Relaxed structures: FrLuTe2

In FrLuTe2, every Lu atom was replaced by Sc or In. Each began in the structure of FrLuTe2, and the atoms and the lattice relaxed within its symmetry.

FrLuTe2 (P63/mmc), relaxed in HSE06 (our DFT code):
{"group": "P6_3/mmc", "cell": {"a": 4.486, "c": 18.026}, "sites": [["Fr", "2c", "1/3", "2/3", 0.25], ["Lu", "2a", 0, 0, 0], ["Te", "4f", "1/3", "2/3", 0.5917]]}

FrLuTe2 (P63/mmc), relaxed in rVV10 (VASP):
{"group": "P6_3/mmc", "cell": {"a": 4.495, "c": 18.065}, "sites": [["Fr", "2c", "1/3", "2/3", 0.25], ["Lu", "2a", 0, 0, 0], ["Te", "4f", "1/3", "2/3", 0.593]]}

FrLuTe2 (P63/mmc), relaxed in MS0 (VASP):
{"group": "P6_3/mmc", "cell": {"a": 4.471, "c": 18.042}, "sites": [["Fr", "2c", "1/3", "2/3", 0.25], ["Lu", "2a", 0, 0, 0], ["Te", "4f", "1/3", "2/3", 0.5908]]}

FrLuTe2 (P63/mmc), relaxed in SCAN (VASP):
{"group": "P6_3/mmc", "cell": {"a": 4.458, "c": 18.029}, "sites": [["Fr", "2c", "1/3", "2/3", 0.25], ["Lu", "2a", 0, 0, 0], ["Te", "4f", "1/3", "2/3", 0.5913]]}

FrLuTe2 (P63/mmc), relaxed in r2SCANh (VASP):
{"group": "P6_3/mmc", "cell": {"a": 4.477, "c": 18.063}, "sites": [["Fr", "2c", "1/3", "2/3", 0.25], ["Lu", "2a", 0, 0, 0], ["Te", "4f", "1/3", "2/3", 0.5916]]}

FrScTe2 (P63/mmc), relaxed in HSE06 (our DFT code):
{"group": "P6_3/mmc", "cell": {"a": 4.359, "c": 17.88}, "sites": [["Fr", "2c", "1/3", "2/3", 0.25], ["Sc", "2a", 0, 0, 0], ["Te", "4f", "1/3", "2/3", 0.5885]]}

FrScTe2 (P63/mmc), relaxed in PBEsol (our DFT code):
{"group": "P6_3/mmc", "cell": {"a": 4.288, "c": 17.653}, "sites": [["Fr", "2c", "1/3", "2/3", 0.25], ["Sc", "2a", 0, 0, 0], ["Te", "4f", "1/3", "2/3", 0.5897]]}

FrScTe2 (P63/mmc), relaxed in rVV10 (VASP):
{"group": "P6_3/mmc", "cell": {"a": 4.38, "c": 17.956}, "sites": [["Fr", "2c", "1/3", "2/3", 0.25], ["Sc", "2a", 0, 0, 0], ["Te", "4f", "1/3", "2/3", 0.5898]]}

FrScTe2 (P63/mmc), relaxed in MS0 (VASP):
{"group": "P6_3/mmc", "cell": {"a": 4.399, "c": 17.853}, "sites": [["Fr", "2c", "1/3", "2/3", 0.25], ["Sc", "2a", 0, 0, 0], ["Te", "4f", "1/3", "2/3", 0.5886]]}

FrScTe2 (P63/mmc), relaxed in SCAN (VASP):
{"group": "P6_3/mmc", "cell": {"a": 4.363, "c": 17.912}, "sites": [["Fr", "2c", "1/3", "2/3", 0.25], ["Sc", "2a", 0, 0, 0], ["Te", "4f", "1/3", "2/3", 0.5887]]}

FrScTe2 (P63/mmc), relaxed in r2SCANh (VASP):
{"group": "P6_3/mmc", "cell": {"a": 4.357, "c": 17.955}, "sites": [["Fr", "2c", "1/3", "2/3", 0.25], ["Sc", "2a", 0, 0, 0], ["Te", "4f", "1/3", "2/3", 0.5886]]}

FrInTe2 (P63/mmc), relaxed in PBEsol (our DFT code):
{"group": "P6_3/mmc", "cell": {"a": 4.4, "c": 17.763}, "sites": [["Fr", "2c", "1/3", "2/3", 0.25], ["In", "2a", 0, 0, 0], ["Te", "4f", "1/3", "2/3", 0.5904]]}

FrInTe2 (P63/mmc), relaxed in r2SCAN (our DFT code):
{"group": "P6_3/mmc", "cell": {"a": 4.45, "c": 18.114}, "sites": [["Fr", "2c", "1/3", "2/3", 0.25], ["In", "2a", 0, 0, 0], ["Te", "4f", "1/3", "2/3", 0.5892]]}

FrInTe2 (P63/mmc), relaxed in rVV10 (VASP):
{"group": "P6_3/mmc", "cell": {"a": 4.513, "c": 18.053}, "sites": [["Fr", "2c", "1/3", "2/3", 0.25], ["In", "2a", 0, 0, 0], ["Te", "4f", "1/3", "2/3", 0.5916]]}

FrInTe2 (P63/mmc), relaxed in MS0 (VASP):
{"group": "P6_3/mmc", "cell": {"a": 4.463, "c": 17.932}, "sites": [["Fr", "2c", "1/3", "2/3", 0.25], ["In", "2a", 0, 0, 0], ["Te", "4f", "1/3", "2/3", 0.5887]]}

FrInTe2 (P63/mmc), relaxed in SCAN (VASP):
{"group": "P6_3/mmc", "cell": {"a": 4.449, "c": 18.028}, "sites": [["Fr", "2c", "1/3", "2/3", 0.25], ["In", "2a", 0, 0, 0], ["Te", "4f", "1/3", "2/3", 0.5892]]}

FrInTe2 (P63/mmc), relaxed in r2SCANh (VASP):
{"group": "P6_3/mmc", "cell": {"a": 4.432, "c": 18.078}, "sites": [["Fr", "2c", "1/3", "2/3", 0.25], ["In", "2a", 0, 0, 0], ["Te", "4f", "1/3", "2/3", 0.589]]}

FrInTe2 (P63/mmc), held on the lattice of FrLuTe2, relaxed in HSE06 (our DFT code):
{"group": "P6_3/mmc", "cell": {"a": 4.486, "c": 18.025}, "sites": [["Fr", "2c", "1/3", "2/3", 0.25], ["In", "2a", 0, 0, 0], ["Te", "4f", "1/3", "2/3", 0.5881]]}

FrInTe2 (P63/mmc), held on the lattice of FrLuTe2, relaxed in PBEsol (our DFT code):
{"group": "P6_3/mmc", "cell": {"a": 4.401, "c": 17.78}, "sites": [["Fr", "2c", "1/3", "2/3", 0.25], ["In", "2a", 0, 0, 0], ["Te", "4f", "1/3", "2/3", 0.5903]]}

FrInTe2 (P63/mmc), held on the lattice of FrLuTe2, relaxed in r2SCAN (our DFT code):
{"group": "P6_3/mmc", "cell": {"a": 4.472, "c": 18.102}, "sites": [["Fr", "2c", "1/3", "2/3", 0.25], ["In", "2a", 0, 0, 0], ["Te", "4f", "1/3", "2/3", 0.589]]}

FrInTe2 (P63/mmc), held on the lattice of FrLuTe2, relaxed in rVV10 (VASP):
{"group": "P6_3/mmc", "cell": {"a": 4.495, "c": 18.066}, "sites": [["Fr", "2c", "1/3", "2/3", 0.25], ["In", "2a", 0, 0, 0], ["Te", "4f", "1/3", "2/3", 0.5918]]}

FrInTe2 (P63/mmc), held on the lattice of FrLuTe2, relaxed in MS0 (VASP):
{"group": "P6_3/mmc", "cell": {"a": 4.472, "c": 18.035}, "sites": [["Fr", "2c", "1/3", "2/3", 0.25], ["In", "2a", 0, 0, 0], ["Te", "4f", "1/3", "2/3", 0.5884]]}

FrInTe2 (P63/mmc), held on the lattice of FrLuTe2, relaxed in SCAN (VASP):
{"group": "P6_3/mmc", "cell": {"a": 4.459, "c": 18.024}, "sites": [["Fr", "2c", "1/3", "2/3", 0.25], ["In", "2a", 0, 0, 0], ["Te", "4f", "1/3", "2/3", 0.5891]]}

FrInTe2 (P63/mmc), held on the lattice of FrLuTe2, relaxed in r2SCANh (VASP):
{"group": "P6_3/mmc", "cell": {"a": 4.475, "c": 18.069}, "sites": [["Fr", "2c", "1/3", "2/3", 0.25], ["In", "2a", 0, 0, 0], ["Te", "4f", "1/3", "2/3", 0.5885]]}
